Relaxed point defects in Sc5Co (C2/m)

Each is one defect in a periodic cell, named by the atoms that it adds and removes. Nearby atoms may have rearranged, and its site needn't be the most stable one. Unless it was free, the lattice is the bulk crystal's, which may come from another functional.

One Sc vacancy (Co12Sc59, net moment 2.8 μB), relaxed in r2SCAN:
71
Lattice="0 -9.9621 0 -11.1879 0 -0.2659 -10.0686 -19.9241 -14.6566" pbc="T T T"
Sc -19.78 -28.219 -14.162
Sc -19.74 -24.905 -14.182
Sc -19.78 -21.592 -14.162
Sc -14.156 -26.56 -14.015
Sc -14.156 -23.251 -14.015
Sc -14.069 -19.924 -13.996
Sc -16.637 -24.905 -12.7
Sc -16.62 -21.605 -12.687
Sc -16.62 -18.244 -12.687
Sc -11.025 -19.924 -12.555
Sc -11.031 -26.566 -12.547
Sc -11.031 -23.244 -12.547
Sc -13.663 -24.905 -11.274
Sc -13.644 -21.584 -11.275
Sc -13.644 -18.264 -11.275
Sc -8.055 -23.235 -11.157
Sc -8.055 -16.613 -11.157
Sc -8.085 -19.924 -11.111
Co -15.653 -23.23 -10.873
Co -15.658 -19.924 -10.899
Co -15.653 -16.618 -10.873
Co -10.046 -21.598 -10.712
Co -10.046 -18.25 -10.712
Co -10.031 -14.943 -10.712
Sc -17.14 -21.586 -9.54
Sc -17.14 -18.262 -9.54
Sc -17.136 -14.943 -9.548
Sc -11.529 -19.924 -9.403
Sc -11.537 -16.598 -9.403
Sc -11.537 -13.289 -9.403
Sc -14.574 -19.924 -8.494
Sc -14.579 -16.601 -8.482
Sc -14.579 -13.285 -8.482
Sc -8.981 -18.255 -8.324
Sc -8.974 -14.943 -8.333
Sc -8.981 -11.631 -8.324
Sc -12.275 -18.266 -6.594
Sc -12.292 -14.943 -6.577
Sc -12.275 -11.62 -6.594
Sc -6.686 -9.962 -6.452
Sc -6.692 -16.616 -6.44
Sc -6.692 -13.271 -6.44
Sc -9.715 -16.604 -5.511
Sc -9.715 -13.282 -5.511
Sc -9.706 -9.962 -5.49
Sc -4.152 -14.943 -5.373
Sc -4.109 -11.639 -5.406
Sc -4.109 -8.285 -5.406
Co -11.222 -14.943 -4.204
Co -11.24 -11.623 -4.213
Co -11.24 -8.301 -4.213
Co -5.563 -9.962 -4.124
Co -5.631 -13.242 -4.043
Co -5.631 -6.682 -4.043
Sc -13.218 -13.287 -3.781
Sc -13.235 -9.962 -3.776
Sc -13.218 -6.638 -3.781
Sc -7.595 -11.591 -3.642
Sc -7.595 -8.333 -3.642
Sc -7.599 -4.981 -3.618
Sc -10.3 -9.962 -2.411
Sc -10.261 -6.637 -2.382
Sc -10.261 -3.325 -2.382
Sc -4.628 -11.619 -2.249
Sc -4.628 -8.305 -2.249
Sc -4.667 -4.981 -2.231
Sc -7.145 -6.566 -0.844
Sc -7.145 -3.396 -0.844
Sc -1.555 -8.316 -0.71
Sc -1.54 -4.981 -0.71
Sc -1.555 -1.646 -0.71

One Co vacancy (Co11Sc60, net moment 1.2 μB), relaxed in r2SCAN:
71
Lattice="0 -9.9621 0 -11.1879 0 -0.2659 -10.0686 -19.9241 -14.6566" pbc="T T T"
Sc -19.788 -28.231 -14.204
Sc -19.777 -24.905 -14.186
Sc -19.788 -21.58 -14.204
Sc -14.148 -19.924 -14.149
Sc -14.178 -26.592 -14.044
Sc -14.178 -23.219 -14.044
Sc -16.608 -24.905 -12.672
Sc -16.59 -21.586 -12.663
Sc -16.59 -18.262 -12.663
Sc -11.04 -26.569 -12.532
Sc -11.04 -23.241 -12.532
Sc -11.086 -19.924 -12.521
Sc -13.675 -24.905 -11.266
Sc -13.735 -21.562 -11.236
Sc -13.735 -18.287 -11.236
Sc -8.041 -23.23 -11.141
Sc -8.127 -19.924 -11.143
Sc -8.041 -16.619 -11.141
Co -15.625 -23.275 -10.819
Co -15.625 -16.574 -10.819
Co -10.052 -21.612 -10.721
Co -10.052 -18.236 -10.721
Co -10.038 -14.943 -10.715
Sc -17.06 -21.577 -9.569
Sc -17.06 -18.271 -9.569
Sc -17.139 -14.943 -9.548
Sc -11.543 -19.924 -9.405
Sc -11.562 -16.604 -9.405
Sc -11.562 -13.282 -9.405
Sc -14.509 -19.924 -8.428
Sc -8.956 -18.254 -8.362
Sc -14.586 -16.584 -8.439
Sc -14.586 -13.303 -8.439
Sc -8.956 -11.633 -8.362
Sc -8.99 -14.943 -8.348
Sc -12.279 -18.271 -6.579
Sc -12.276 -14.943 -6.584
Sc -12.279 -11.615 -6.579
Sc -6.68 -16.607 -6.477
Sc -6.68 -13.279 -6.477
Sc -6.647 -9.962 -6.54
Sc -9.709 -16.606 -5.528
Sc -9.709 -13.28 -5.528
Sc -9.688 -9.962 -5.539
Sc -4.124 -14.943 -5.366
Sc -4.126 -11.62 -5.389
Sc -4.126 -8.304 -5.389
Co -11.208 -14.943 -4.217
Co -11.206 -11.612 -4.216
Co -11.206 -8.312 -4.216
Co -5.634 -13.287 -4.084
Co -5.639 -9.962 -4.113
Co -5.634 -6.637 -4.084
Sc -13.192 -13.281 -3.793
Sc -13.2 -9.962 -3.781
Sc -13.192 -6.643 -3.793
Sc -7.595 -11.624 -3.66
Sc -7.595 -8.3 -3.66
Sc -7.605 -4.981 -3.648
Sc -10.224 -9.962 -2.392
Sc -10.239 -6.642 -2.388
Sc -10.239 -3.32 -2.388
Sc -4.651 -11.627 -2.263
Sc -4.651 -8.297 -2.263
Sc -4.657 -4.981 -2.242
Sc -7.075 -9.962 -0.834
Sc -7.086 -6.653 -0.838
Sc -7.086 -3.309 -0.838
Sc -1.48 -8.293 -0.745
Sc -1.49 -4.981 -0.723
Sc -1.48 -1.669 -0.745
